Relaxed structures from a DFT study of one Fe atom on free-standing monolayer 1H-WSe2 with one Se vacancy in the upper face

They can include metastable forms and reference structures, such as a clean host or a free molecule. Learned potentials proposed many of the starting structures, and made any amorphous part.

A slab (FeSe53W27, net moment 2 μB), relaxed in r2SCAN+rVV10:
81
Lattice="14.8463 8.5715 0 -14.8463 8.5715 0 0 0 17" pbc="T T F"
Se -0.035 0.032 6.764
Se -1.682 2.924 6.811
Se -11.542 8.584 6.827
Se 11.479 8.58 6.809
Se 1.647 14.293 6.831
Se -4.977 2.883 6.875
Se 1.626 2.867 6.855
Se 4.923 2.877 6.899
Se -9.894 5.722 6.874
Se -6.609 5.741 6.889
Se -0.019 5.747 6.889
Se 3.274 5.722 6.905
Se 6.568 5.729 6.904
Se 9.867 5.728 6.888
Se -3.321 5.751 6.888
Se -8.26 8.597 6.894
Se -4.963 8.605 6.908
Se -1.668 8.605 6.905
Se 1.628 8.594 6.906
Se 4.92 8.582 6.908
Se 8.212 8.588 6.887
Se 3.278 11.442 6.895
Se 6.578 11.44 6.889
Se -6.62 11.451 6.905
Se -3.309 11.462 6.906
Se -0.021 11.457 6.901
Se -1.661 14.318 6.857
W -1.699 0.987 8.418
W -6.619 3.831 8.55
W -3.313 3.827 8.53
W -0.037 3.81 8.517
W -11.565 6.688 8.511
W 11.535 6.714 8.517
W -13.234 9.463 8.467
W -9.932 9.532 8.548
W 9.883 9.541 8.53
W 1.633 12.424 8.55
W 0.039 15.322 8.47
W 3.259 3.803 8.557
W 6.573 3.825 8.57
W -8.262 6.688 8.552
W -4.965 6.691 8.564
W -1.67 6.69 8.559
W 1.626 6.683 8.567
W 4.92 6.676 8.574
W 8.225 6.688 8.558
W -6.62 9.548 8.571
W 3.276 9.546 8.571
W 6.577 9.541 8.563
W -3.313 9.559 8.575
W -0.018 9.553 8.571
W -4.966 12.408 8.566
W -1.656 12.435 8.558
W 4.932 12.398 8.552
Fe -0.094 0.073 10.193
Se -1.651 2.819 10.176
Se 1.569 2.781 10.181
Se -4.959 2.873 10.2
Se 4.911 2.86 10.223
Se -9.926 5.741 10.201
Se -6.618 5.733 10.222
Se -3.313 5.718 10.218
Se -0.026 5.704 10.209
Se 3.262 5.707 10.232
Se 6.58 5.732 10.234
Se 9.901 5.756 10.209
Se -11.622 8.561 10.193
Se -8.283 8.588 10.223
Se -4.965 8.596 10.234
Se -1.666 8.593 10.234
Se 1.627 8.59 10.236
Se 4.927 8.589 10.234
Se 8.245 8.596 10.218
Se 11.585 8.605 10.177
Se -6.617 11.454 10.235
Se -3.303 11.479 10.232
Se -0.013 11.476 10.224
Se 3.276 11.466 10.223
Se 6.581 11.451 10.222
Se -1.618 14.41 10.182
Se 1.63 14.374 10.193

A slab (FeSe53W27, net moment 2 μB), relaxed in r2SCAN+rVV10:
81
Lattice="14.8463 8.5715 0 -14.8463 8.5715 0 0 0 17" pbc="T T F"
Se -0.004 0.043 6.762
Se -1.657 2.898 6.828
Se 1.652 2.888 6.836
Se -11.495 8.577 6.804
Se 11.49 8.576 6.801
Se -4.955 2.881 6.879
Se 4.95 2.88 6.884
Se -9.878 5.722 6.875
Se -6.586 5.735 6.89
Se -3.296 5.737 6.894
Se -0.001 5.741 6.893
Se 3.293 5.731 6.898
Se 6.584 5.733 6.893
Se 9.879 5.724 6.878
Se -8.227 8.591 6.884
Se -4.935 8.596 6.906
Se -1.646 8.601 6.909
Se 1.644 8.599 6.909
Se 4.933 8.592 6.906
Se 8.224 8.59 6.883
Se -6.596 11.446 6.894
Se 6.594 11.444 6.891
Se -3.288 11.458 6.903
Se -0.001 11.462 6.907
Se 3.287 11.454 6.901
Se -1.642 14.32 6.858
Se 1.644 14.316 6.853
W -13.166 9.487 8.435
W 13.157 9.505 8.427
W -3.29 3.813 8.538
W -0.005 3.801 8.518
W 3.285 3.808 8.543
W -11.542 6.704 8.51
W -8.24 6.687 8.549
W 11.542 6.709 8.511
W -9.9 9.533 8.532
W 9.896 9.535 8.529
W 0.01 15.359 8.489
W -6.599 3.828 8.553
W 6.596 3.827 8.556
W -4.941 6.683 8.565
W -1.649 6.684 8.564
W 1.646 6.682 8.566
W 4.938 6.681 8.567
W 8.239 6.687 8.55
W -6.594 9.545 8.563
W 6.592 9.543 8.562
W -3.292 9.555 8.574
W -0.001 9.556 8.576
W 3.29 9.553 8.574
W -4.948 12.405 8.559
W -1.642 12.437 8.561
W 1.643 12.435 8.559
W 4.948 12.403 8.556
Fe -0.009 0.155 10.189
Se -1.621 2.788 10.174
Se 1.611 2.781 10.175
Se -4.942 2.864 10.204
Se 4.938 2.862 10.208
Se -9.908 5.747 10.201
Se -6.599 5.731 10.222
Se -3.29 5.708 10.223
Se -0.002 5.697 10.21
Se 3.286 5.706 10.225
Se 6.597 5.731 10.224
Se 9.909 5.75 10.202
Se -11.583 8.577 10.185
Se -8.258 8.59 10.215
Se -4.945 8.592 10.232
Se -1.647 8.59 10.237
Se 1.645 8.59 10.238
Se 4.943 8.591 10.232
Se 8.257 8.592 10.214
Se 11.583 8.586 10.182
Se -6.599 11.452 10.226
Se -3.289 11.477 10.23
Se 0 11.481 10.231
Se 3.29 11.475 10.228
Se 6.598 11.452 10.224
Se -1.624 14.409 10.187
Se 1.632 14.402 10.19

A slab (FeSe53W27), relaxed in r2SCAN+rVV10:
81
Lattice="14.8463 8.5715 0 -14.8463 8.5715 0 0 0 17" pbc="T T F"
Fe -0.001 2.002 6.214
Se -0.001 17.014 7.093
Se -1.798 2.893 7.295
Se 1.796 2.893 7.295
Se -11.496 8.561 7.31
Se 11.493 8.561 7.31
Se -6.606 5.72 7.447
Se -3.33 5.746 7.418
Se -0.001 5.744 7.376
Se 3.328 5.746 7.418
Se 6.604 5.72 7.447
Se -8.233 8.573 7.434
Se -1.655 8.583 7.445
Se 1.653 8.583 7.445
Se 8.23 8.573 7.434
Se -9.843 11.437 7.413
Se -6.585 11.426 7.45
Se -3.294 11.425 7.446
Se -0.001 11.419 7.439
Se 3.292 11.425 7.446
Se 6.583 11.426 7.45
Se 9.841 11.437 7.413
Se -4.965 14.268 7.411
Se -1.63 14.259 7.383
Se 1.628 14.259 7.383
Se 4.963 14.268 7.411
Se -4.951 8.581 7.458
Se 4.949 8.581 7.458
W -0.001 3.768 8.946
W -13.243 9.415 8.862
W 13.24 9.416 8.862
W -11.564 6.683 9.02
W 11.562 6.684 9.02
W -0.001 15.376 8.973
W -3.347 3.817 9.058
W 3.345 3.817 9.058
W -8.263 6.67 9.099
W -4.953 6.67 9.114
W -1.652 6.652 9.078
W 1.65 6.652 9.078
W 4.951 6.67 9.114
W 8.261 6.67 9.099
W -9.919 9.524 9.061
W -6.603 9.527 9.12
W -3.298 9.529 9.121
W -0.001 9.525 9.112
W 3.296 9.529 9.121
W 6.601 9.527 9.12
W 9.917 9.524 9.061
W -8.235 12.381 9.108
W -4.937 12.388 9.108
W -1.636 12.393 9.094
W 1.634 12.393 9.094
W 4.935 12.388 9.108
W 8.233 12.381 9.108
Se -1.602 2.725 10.576
Se 1.6 2.725 10.576
Se -0.001 5.616 10.687
Se -9.949 5.745 10.741
Se 9.947 5.745 10.741
Se -11.687 8.579 10.66
Se 11.685 8.579 10.66
Se -9.911 11.414 10.749
Se 9.909 11.414 10.749
Se -1.592 14.403 10.688
Se 1.59 14.403 10.688
Se -6.614 5.718 10.774
Se -3.286 5.686 10.756
Se 3.284 5.686 10.756
Se 6.612 5.718 10.774
Se -1.644 8.546 10.768
Se 1.642 8.546 10.768
Se -8.293 8.578 10.759
Se -4.952 8.572 10.786
Se 4.95 8.572 10.786
Se 8.291 8.578 10.759
Se -6.589 11.438 10.781
Se -0.001 11.447 10.773
Se 6.587 11.438 10.781
Se -3.28 11.454 10.777
Se 3.278 11.454 10.777

A slab (FeSe53W27), relaxed in r2SCAN+rVV10:
81
Lattice="14.8463 8.5715 0 -14.8463 8.5715 0 0 0 17" pbc="T T F"
Se -0.001 -0.001 6.751
Se -1.657 2.869 6.843
Se 1.653 2.869 6.847
Se -11.533 8.571 6.842
Se 11.532 8.57 6.843
Se -1.659 14.275 6.848
Se 1.657 14.273 6.842
Se -4.95 2.857 6.905
Se 4.947 2.857 6.906
Se -9.881 5.704 6.891
Se -6.593 5.714 6.914
Se -3.302 5.715 6.911
Se -0.002 5.729 6.898
Se 3.299 5.716 6.911
Se 6.591 5.713 6.916
Se 9.883 5.708 6.898
Se -8.248 8.574 6.912
Se -4.95 8.572 6.924
Se -1.653 8.577 6.916
Se 1.65 8.577 6.917
Se 4.947 8.571 6.924
Se 8.245 8.572 6.911
Se -6.603 11.425 6.917
Se -3.301 11.427 6.911
Se -0.002 11.429 6.906
Se 3.297 11.426 6.911
Se 6.601 11.423 6.914
W -1.608 0.927 8.458
W -0.003 3.791 8.527
W -11.556 6.671 8.523
W 11.561 6.677 8.527
W -13.247 9.489 8.461
W 0.005 15.299 8.461
W -6.596 3.807 8.578
W -3.286 3.793 8.559
W 3.283 3.795 8.559
W 6.592 3.807 8.58
W -8.251 6.666 8.572
W -4.946 6.661 8.585
W -1.651 6.665 8.575
W 1.647 6.664 8.575
W 4.943 6.662 8.586
W 8.248 6.668 8.575
W -9.922 9.518 8.559
W -6.606 9.523 8.586
W -3.299 9.53 8.586
W -0.001 9.529 8.58
W 3.296 9.529 8.586
W 6.604 9.523 8.585
W 9.918 9.519 8.559
W -4.949 12.383 8.575
W -1.645 12.401 8.559
W 1.642 12.404 8.559
W 4.947 12.383 8.572
Se -4.932 2.847 10.23
Se -1.603 2.781 10.19
Se 1.598 2.782 10.185
Se 4.928 2.845 10.232
Se -9.921 5.727 10.22
Se -6.603 5.712 10.244
Se -3.288 5.692 10.239
Se -0.002 5.685 10.221
Se 3.285 5.692 10.239
Se 6.6 5.713 10.246
Se 9.921 5.73 10.221
Fe -14.831 8.561 10.23
Se -11.642 8.558 10.187
Se -8.275 8.571 10.238
Se -4.95 8.571 10.249
Se -1.648 8.57 10.246
Se 1.645 8.57 10.246
Se 4.948 8.572 10.249
Se 8.272 8.572 10.239
Se 11.636 8.567 10.191
Se -6.6 11.432 10.246
Se 6.597 11.432 10.244
Se -3.288 11.45 10.24
Se -0.001 11.451 10.232
Se 3.286 11.452 10.238
Se -1.611 14.367 10.185
Se 1.614 14.373 10.187

A slab (FeSe53W27), relaxed in r2SCAN+rVV10:
81
Lattice="14.8463 8.5715 0 -14.8463 8.5715 0 0 0 17" pbc="T T F"
Se -1.879 3.341 6.553
Se 0.078 16.806 6.608
Se 1.799 2.935 6.766
Se 0.002 5.911 6.919
Se -11.439 8.495 6.87
Fe -0.262 1.877 7.021
Se 3.32 5.765 7.018
Se -3.374 5.852 7.031
Se 11.544 8.529 6.97
Se -9.848 11.423 7.009
Se 9.828 11.425 7.006
Se -1.659 14.196 7.038
Se 1.644 14.186 7.022
Se -6.613 5.72 7.083
Se 6.598 5.714 7.071
Se -8.223 8.559 7.067
Se -4.968 8.603 7.107
Se -1.673 8.638 7.09
Se 1.658 8.624 7.087
Se 4.949 8.582 7.087
Se 8.239 8.557 7.064
Se -6.595 11.418 7.09
Se -3.31 11.42 7.107
Se -0.006 11.413 7.102
Se 3.299 11.413 7.096
Se 6.58 11.416 7.082
Se -4.976 14.245 7.054
Se 4.967 14.244 7.053
W -0.026 3.95 8.431
W -13.19 9.372 8.361
W 3.306 3.804 8.616
W -3.353 3.855 8.585
W 13.322 9.147 8.566
W 3.27 15.233 8.645
W -0.01 15.299 8.602
W -8.269 6.662 8.737
W -1.652 6.693 8.689
W 1.64 6.676 8.691
W 4.942 6.665 8.73
W 8.255 6.654 8.733
W -9.938 9.505 8.663
W 6.604 9.517 8.748
W 9.94 9.518 8.672
W -8.26 12.372 8.728
W 8.239 12.37 8.728
W -3.308 15.211 8.683
W -4.977 6.694 8.758
W -6.621 9.527 8.767
W -3.321 9.536 8.783
W -0.005 9.531 8.769
W 3.309 9.527 8.769
W -4.96 12.377 8.762
W -1.648 12.366 8.766
W 1.643 12.362 8.758
W 4.941 12.373 8.754
Se -1.587 2.707 10.012
Se 1.524 2.733 10.054
Se 4.876 2.835 10.336
Se -4.888 2.852 10.332
Se -3.283 5.67 10.346
Se -0.012 5.655 10.31
Se 3.264 5.652 10.344
Se -11.717 8.585 10.256
Se -1.602 14.373 10.348
Se 1.589 14.381 10.334
Se -6.621 5.701 10.41
Se 6.589 5.707 10.396
Se 9.913 5.724 10.4
Se -1.657 8.548 10.417
Se 1.65 8.54 10.411
Se 11.637 8.54 10.351
Se -8.325 8.576 10.389
Se -4.977 8.573 10.447
Se 4.961 8.552 10.421
Se 8.305 8.58 10.375
Se -6.631 11.435 10.424
Se -3.307 11.447 10.446
Se 0 11.431 10.445
Se 3.297 11.438 10.438
Se 6.607 11.423 10.414
Se 4.89 14.312 10.378

A slab (FeSe53W27), relaxed in r2SCAN+rVV10:
81
Lattice="14.8463 8.5715 0 -14.8463 8.5715 0 0 0 17" pbc="T T F"
Se -1.398 3.11 6.637
Se 11.454 8.224 6.637
Se -5.131 2.963 6.729
Se -14.744 8.512 6.659
Se 1.743 2.825 6.916
Se -3.29 5.856 6.877
Se 8.128 8.492 6.876
Se -11.5 8.574 6.915
Se -1.575 14.22 6.917
Se 1.671 14.243 6.915
Se -9.879 5.703 6.963
Se 3.312 5.705 7.013
Se 6.574 5.674 7.013
Se -6.614 5.769 6.958
Se 0.06 5.792 6.969
Se 4.912 8.548 7.013
Se -8.239 8.586 7.001
Se -4.947 8.613 7.013
Se -1.627 8.611 7.013
Se 1.664 8.582 7.025
Se -9.872 11.423 7.008
Se -6.601 11.409 7.025
Se -3.285 11.421 7.014
Se 0.017 11.408 7.008
Se 3.29 11.413 7.001
Se 6.542 11.414 6.958
Se -4.987 14.193 6.969
Fe 11.675 10.4 7.092
W -1.486 0.858 8.322
W -3.289 3.931 8.439
W 9.795 9.454 8.438
W 0.077 3.804 8.543
W -13.258 9.402 8.489
W -3.257 15.173 8.543
W 0.074 15.352 8.489
W -6.624 3.823 8.575
W -11.553 6.67 8.587
W -8.253 6.674 8.646
W -4.93 6.675 8.63
W -1.645 6.672 8.63
W 8.245 6.659 8.63
W 6.6 9.502 8.63
W 4.939 12.381 8.646
W 3.311 3.777 8.656
W 4.946 6.647 8.687
W 1.673 6.671 8.681
W -9.907 9.515 8.655
W -6.605 9.519 8.691
W -3.284 9.534 8.687
W 0.02 9.528 8.693
W 3.299 9.531 8.691
W -8.242 12.36 8.693
W -4.942 12.357 8.681
W -1.616 12.386 8.656
W 1.652 12.393 8.655
Se -1.619 2.748 10.031
Se 11.656 8.599 10.029
Se -4.896 2.826 10.091
Se 1.589 2.707 10.221
Se -1.551 14.413 10.221
Se -9.924 5.729 10.293
Se -6.586 5.689 10.28
Se -3.281 5.676 10.277
Se 0.002 5.65 10.279
Se 3.295 5.672 10.349
Se 6.623 5.712 10.338
Se -11.662 8.55 10.252
Se -1.636 8.55 10.338
Se -8.274 8.553 10.338
Se -4.939 8.551 10.336
Se 4.97 8.572 10.336
Se 8.288 8.574 10.276
Se -9.912 11.4 10.344
Se 6.626 11.43 10.28
Se -3.265 11.452 10.349
Se 0.017 11.454 10.344
Se 3.301 11.46 10.338
Se -4.893 14.315 10.279
Se 1.61 14.396 10.252
Se 1.662 8.565 10.363
Se -6.587 11.42 10.363

A slab (FeSe53W27, net moment 2 μB), relaxed in r2SCAN+rVV10:
81
Lattice="14.8463 8.5715 0 -14.8463 8.5715 0 0 0 17" pbc="T T F"
Se -1.661 2.914 6.801
Se 11.536 8.57 6.834
Se 1.694 14.246 6.801
Se -1.662 14.272 6.829
Se -0.017 17.131 6.761
Se 1.645 2.847 6.856
Se -4.951 2.859 6.883
Se 4.939 2.852 6.909
Se -9.877 5.706 6.878
Se -6.596 5.72 6.894
Se -3.308 5.736 6.884
Se 0.003 5.74 6.876
Se 3.301 5.702 6.903
Se 6.596 5.708 6.911
Se 9.893 5.712 6.894
Se -11.562 8.574 6.86
Se -8.26 8.579 6.904
Se -4.958 8.584 6.907
Se -1.655 8.585 6.891
Se 1.657 8.572 6.893
Se 4.958 8.559 6.907
Se 8.254 8.569 6.898
Se -6.607 11.43 6.911
Se -3.301 11.433 6.896
Se 0 11.424 6.88
Se 3.314 11.411 6.883
Se 6.608 11.419 6.893
W -1.618 1.01 8.431
W 0.057 15.227 8.427
W 1.557 0.907 8.492
W -3.288 3.816 8.531
W -0.017 3.808 8.51
W -1.652 6.676 8.549
W 9.924 9.525 8.542
W -1.638 12.4 8.539
W 1.66 12.386 8.529
W 3.285 15.225 8.512
W -3.271 15.252 8.519
W -6.594 3.812 8.556
W 3.274 3.788 8.561
W 6.589 3.805 8.578
W -8.249 6.668 8.559
W -4.95 6.673 8.564
W 1.65 6.667 8.557
W 4.946 6.656 8.575
W 8.255 6.668 8.567
W -9.931 9.515 8.562
W -6.611 9.527 8.576
W -3.299 9.535 8.567
W 0.004 9.527 8.554
W 3.304 9.521 8.563
W 6.61 9.52 8.568
W -4.945 12.386 8.566
W 4.954 12.375 8.55
Se -1.619 2.835 10.183
Se 1.574 2.793 10.19
Se 4.922 2.843 10.233
Se -4.929 2.858 10.207
Se -6.599 5.714 10.227
Se -3.292 5.708 10.215
Se -0.005 5.7 10.202
Se 3.282 5.695 10.23
Se 6.603 5.714 10.239
Se 9.933 5.734 10.211
Se -11.646 8.543 10.189
Se -8.276 8.568 10.231
Se -4.95 8.577 10.233
Se -1.645 8.575 10.223
Se 1.649 8.572 10.225
Se 4.954 8.569 10.233
Se 8.281 8.577 10.226
Se 11.652 8.589 10.176
Se -6.597 11.434 10.239
Se 0.01 11.444 10.205
Se 3.296 11.438 10.215
Se 6.604 11.432 10.225
Se -3.279 11.453 10.224
Se 1.64 14.321 10.181
Se 4.931 14.29 10.203
Se -1.585 14.36 10.176
Fe -0.128 17.062 10.188

A slab (FeSe53W27), relaxed in r2SCAN+rVV10:
81
Lattice="14.8463 8.5715 0 -14.8463 8.5715 0 0 0 17" pbc="T T F"
Se 14.592 8.424 5.533
Fe 0.038 0.022 7.746
Se 1.595 2.747 8.139
Se -1.618 2.78 8.124
Se 4.932 2.848 8.14
Se -4.935 2.855 8.139
Se -9.917 5.726 8.139
Se -6.6 5.718 8.141
Se -3.29 5.694 8.141
Se 0 5.692 8.139
Se 3.288 5.683 8.14
Se 6.603 5.715 8.136
Se 9.924 5.73 8.128
Se -11.669 8.58 8.139
Se -8.281 8.578 8.14
Se -4.949 8.575 8.143
Se -1.647 8.571 8.141
Se 1.652 8.568 8.141
Se 4.952 8.57 8.143
Se 8.282 8.58 8.136
Se 11.657 8.595 8.119
Se -6.596 11.432 8.136
Se 0.004 11.442 8.139
Se 3.286 11.447 8.141
Se 6.599 11.432 8.141
Se -3.275 11.454 8.136
Se -1.574 14.37 8.119
Se 1.599 14.353 8.124
W 1.436 0.829 9.803
W -1.447 0.863 9.762
W -6.592 3.809 9.804
W -3.276 3.777 9.803
W -0.005 3.761 9.795
W 3.269 3.765 9.803
W 6.594 3.807 9.798
W -8.262 6.672 9.802
W -4.942 6.661 9.804
W -1.646 6.656 9.803
W 1.647 6.652 9.802
W 4.944 6.654 9.801
W 8.267 6.672 9.795
W 11.601 6.698 9.777
W -9.951 9.521 9.803
W -6.612 9.526 9.801
W -3.292 9.54 9.801
W 0.003 9.53 9.803
W 3.297 9.533 9.804
W 6.615 9.523 9.801
W 9.952 9.526 9.797
W -4.935 12.396 9.794
W -1.621 12.428 9.797
W 1.633 12.417 9.803
W 4.941 12.39 9.803
W 3.255 15.258 9.795
W 0.024 15.46 9.762
Se 9.937 5.738 11.447
Se 11.679 8.579 11.444
Se -1.577 14.398 11.443
Se -4.932 2.848 11.465
Se -1.6 2.753 11.451
Se 1.591 2.752 11.462
Se 4.933 2.848 11.462
Se -9.923 5.729 11.46
Se -6.602 5.718 11.466
Se -3.287 5.692 11.467
Se 0 5.685 11.46
Se 3.289 5.683 11.463
Se 6.608 5.716 11.46
Se -11.668 8.574 11.462
Se -8.281 8.579 11.463
Se -4.949 8.578 11.461
Se -1.649 8.572 11.465
Se 1.651 8.567 11.466
Se 4.954 8.568 11.461
Se 8.288 8.575 11.459
Se -6.592 11.437 11.46
Se 0 11.449 11.465
Se 6.599 11.43 11.465
Se -3.277 11.462 11.459
Se 3.285 11.451 11.467
Se 1.584 14.381 11.451

A slab (FeSe53W27), relaxed in r2SCAN+rVV10:
81
Lattice="14.8463 8.5715 0 -14.8463 8.5715 0 0 0 17" pbc="T T F"
Se -0.52 0.3 6.052
Fe -13.933 8.044 7.414
Se -1.629 2.844 7.528
Se 1.694 2.906 7.514
Se -11.525 8.625 7.494
Se 11.569 8.559 7.528
Se -1.67 14.222 7.514
Se 1.614 14.239 7.494
Se -4.935 2.849 7.59
Se 4.966 2.881 7.606
Se -9.901 5.715 7.57
Se -6.595 5.708 7.611
Se -3.292 5.701 7.598
Se 0.009 5.741 7.577
Se 3.317 5.732 7.611
Se 6.601 5.719 7.615
Se -8.243 8.578 7.601
Se -4.949 8.556 7.623
Se -1.653 8.566 7.615
Se 1.656 8.575 7.617
Se 4.962 8.578 7.623
Se 8.262 8.571 7.598
Se -6.599 11.42 7.617
Se -3.307 11.403 7.611
Se -0.013 11.401 7.606
Se 3.296 11.42 7.601
Se 6.605 11.428 7.611
Se -4.968 14.263 7.577
W -1.376 0.793 9.016
W 1.57 1.047 9.15
W -0.122 15.259 9.15
W -3.264 3.773 9.238
W 0.037 3.789 9.187
W -11.597 6.695 9.177
W 9.946 9.51 9.238
W -3.263 15.215 9.187
W -6.583 3.8 9.27
W 3.295 3.814 9.263
W 6.604 3.814 9.281
W -4.94 6.644 9.28
W -8.267 6.67 9.258
W -1.645 6.652 9.265
W 1.655 6.665 9.271
W 4.959 6.673 9.286
W 8.263 6.669 9.265
W -9.91 9.539 9.251
W -6.605 9.515 9.283
W -3.3 9.511 9.286
W -0.002 9.515 9.281
W 3.304 9.533 9.283
W 6.622 9.526 9.28
W -4.945 12.376 9.271
W -1.656 12.382 9.263
W 1.63 12.383 9.251
W 4.936 12.394 9.258
Se -1.538 2.654 10.778
Se -11.677 8.607 10.837
Se 11.778 8.575 10.778
Se 1.553 14.38 10.837
Se -4.899 2.828 10.916
Se 1.603 2.835 10.925
Se 4.938 2.85 10.931
Se -6.612 5.707 10.932
Se -3.272 5.659 10.929
Se 0 5.665 10.905
Se 3.299 5.71 10.941
Se 6.618 5.722 10.945
Se 9.94 5.738 10.905
Se -9.969 5.755 10.887
Se -1.647 8.55 10.945
Se -8.284 8.57 10.932
Se -4.952 8.55 10.948
Se 1.653 8.565 10.945
Se 4.965 8.584 10.948
Se 8.309 8.574 10.929
Se -6.592 11.428 10.945
Se -3.296 11.43 10.941
Se 0 11.441 10.931
Se 6.598 11.443 10.932
Se 3.281 11.459 10.932
Se -1.654 14.336 10.925

A slab (FeSe53W27), relaxed in r2SCAN+rVV10:
81
Lattice="14.8463 8.5715 0 -14.8463 8.5715 0 0 0 17" pbc="T T F"
Se 1.68 2.903 6.801
Se -14.81 8.549 6.763
Se -11.515 8.558 6.833
Se -1.675 14.235 6.801
Se 1.677 14.264 6.832
Se -4.921 2.84 6.907
Se -1.626 2.835 6.855
Se -9.876 5.701 6.893
Se -6.578 5.696 6.909
Se -3.283 5.69 6.902
Se 0.015 5.727 6.876
Se 3.325 5.725 6.883
Se 6.613 5.709 6.892
Se -4.939 8.547 6.906
Se -8.235 8.557 6.896
Se -1.639 8.56 6.892
Se 1.672 8.574 6.891
Se 4.974 8.574 6.906
Se 8.276 8.568 6.902
Se 11.577 8.561 6.855
Se -9.877 11.42 6.881
Se -6.59 11.407 6.891
Se -3.296 11.4 6.883
Se 0.017 11.414 6.881
Se 3.317 11.423 6.896
Se 6.623 11.419 6.909
Se -4.953 14.265 6.876
W 1.643 0.998 8.43
W -0.044 15.22 8.43
W -1.546 0.891 8.489
W 0.036 3.794 8.51
W 3.307 3.805 8.53
W -11.557 6.672 8.519
W 1.67 6.664 8.549
W -9.904 9.514 8.54
W -4.937 12.364 8.549
W -1.643 12.376 8.53
W 1.655 12.39 8.54
W -3.269 15.214 8.51
W -6.572 3.793 8.576
W -3.256 3.776 8.559
W -4.928 6.644 8.574
W -8.237 6.657 8.565
W -1.632 6.655 8.557
W 4.967 6.662 8.562
W 8.266 6.656 8.557
W -6.591 9.509 8.566
W -3.286 9.509 8.562
W 0.014 9.515 8.554
W 3.315 9.524 8.566
W 6.627 9.516 8.574
W 9.947 9.502 8.559
W -8.234 12.372 8.554
W 4.962 12.375 8.565
Se -4.905 2.831 10.23
Se -1.558 2.779 10.188
Se 1.639 2.822 10.182
Se -9.914 5.723 10.21
Se -6.585 5.702 10.237
Se -3.265 5.682 10.229
Se 0.023 5.688 10.201
Se 3.31 5.697 10.214
Se 6.617 5.703 10.225
Fe -14.708 8.491 10.187
Se 11.66 8.53 10.188
Se -11.629 8.579 10.176
Se -8.261 8.566 10.224
Se -4.936 8.557 10.232
Se -1.632 8.559 10.225
Se 1.662 8.564 10.223
Se 4.967 8.566 10.232
Se 8.292 8.556 10.229
Se -9.898 11.419 10.205
Se -6.586 11.42 10.223
Se -3.28 11.427 10.214
Se 0.007 11.433 10.205
Se 3.297 11.442 10.224
Se 6.615 11.422 10.237
Se -4.915 14.278 10.201
Se -1.626 14.311 10.183
Se 1.601 14.351 10.176

A slab (FeSe53W27, net moment 2 μB), relaxed in r2SCAN+rVV10:
81
Lattice="14.8463 8.5715 0 -14.8463 8.5715 0 0 0 17" pbc="T T F"
Fe -1.738 1.003 6.075
Se -14.821 8.556 7.339
Se 1.664 2.832 7.525
Se -1.68 2.915 7.491
Se -11.544 8.593 7.516
Se 11.481 8.568 7.491
Se -1.621 14.285 7.525
Se 1.632 14.271 7.516
Se -4.98 2.874 7.552
Se 4.949 2.864 7.58
Se -9.897 5.713 7.561
Se -6.609 5.728 7.586
Se -3.317 5.737 7.574
Se 0.005 5.729 7.564
Se 3.295 5.715 7.583
Se 6.588 5.716 7.592
Se -8.256 8.582 7.586
Se -4.958 8.584 7.599
Se -1.657 8.579 7.592
Se 1.644 8.578 7.594
Se 4.933 8.572 7.599
Se 8.218 8.575 7.574
Se -6.607 11.429 7.594
Se -3.303 11.431 7.583
Se -0.007 11.424 7.58
Se 3.285 11.429 7.586
Se 6.581 11.43 7.586
Se -4.96 14.273 7.564
W -1.594 0.919 9.089
W -13.288 9.425 9.117
W 0.039 15.365 9.117
W -6.608 3.814 9.242
W -3.319 3.801 9.211
W 0.002 3.772 9.179
W 3.283 3.792 9.229
W -11.579 6.684 9.185
W -8.267 6.675 9.245
W -1.654 6.658 9.24
W 1.644 6.662 9.248
W 8.253 6.673 9.24
W -9.929 9.527 9.234
W 9.894 9.544 9.21
W -4.948 12.387 9.248
W -1.643 12.403 9.229
W 1.631 12.406 9.234
W 4.931 12.392 9.245
W -3.267 15.254 9.179
W 6.59 3.811 9.256
W -4.957 6.671 9.255
W 4.936 6.663 9.26
W -6.613 9.529 9.263
W -3.303 9.535 9.26
W -0.006 9.53 9.256
W 3.287 9.533 9.263
W 6.589 9.527 9.255
Se 1.586 2.733 10.831
Se -1.616 2.758 10.817
Se 11.649 8.591 10.817
Se -1.575 14.401 10.831
Se -4.943 2.853 10.896
Se 4.92 2.85 10.909
Se -9.946 5.741 10.888
Se -6.616 5.718 10.912
Se -3.296 5.689 10.902
Se -0.006 5.66 10.883
Se 3.277 5.685 10.915
Se 6.604 5.721 10.917
Se 9.941 5.746 10.883
Se -11.669 8.564 10.855
Se -8.288 8.576 10.914
Se -4.956 8.577 10.925
Se -1.653 8.562 10.917
Se 1.638 8.566 10.923
Se 4.94 8.574 10.925
Se 8.271 8.58 10.902
Se -6.601 11.44 10.923
Se 6.586 11.441 10.912
Se -3.286 11.461 10.915
Se -0.009 11.456 10.909
Se 3.275 11.459 10.914
Se 1.594 14.394 10.855
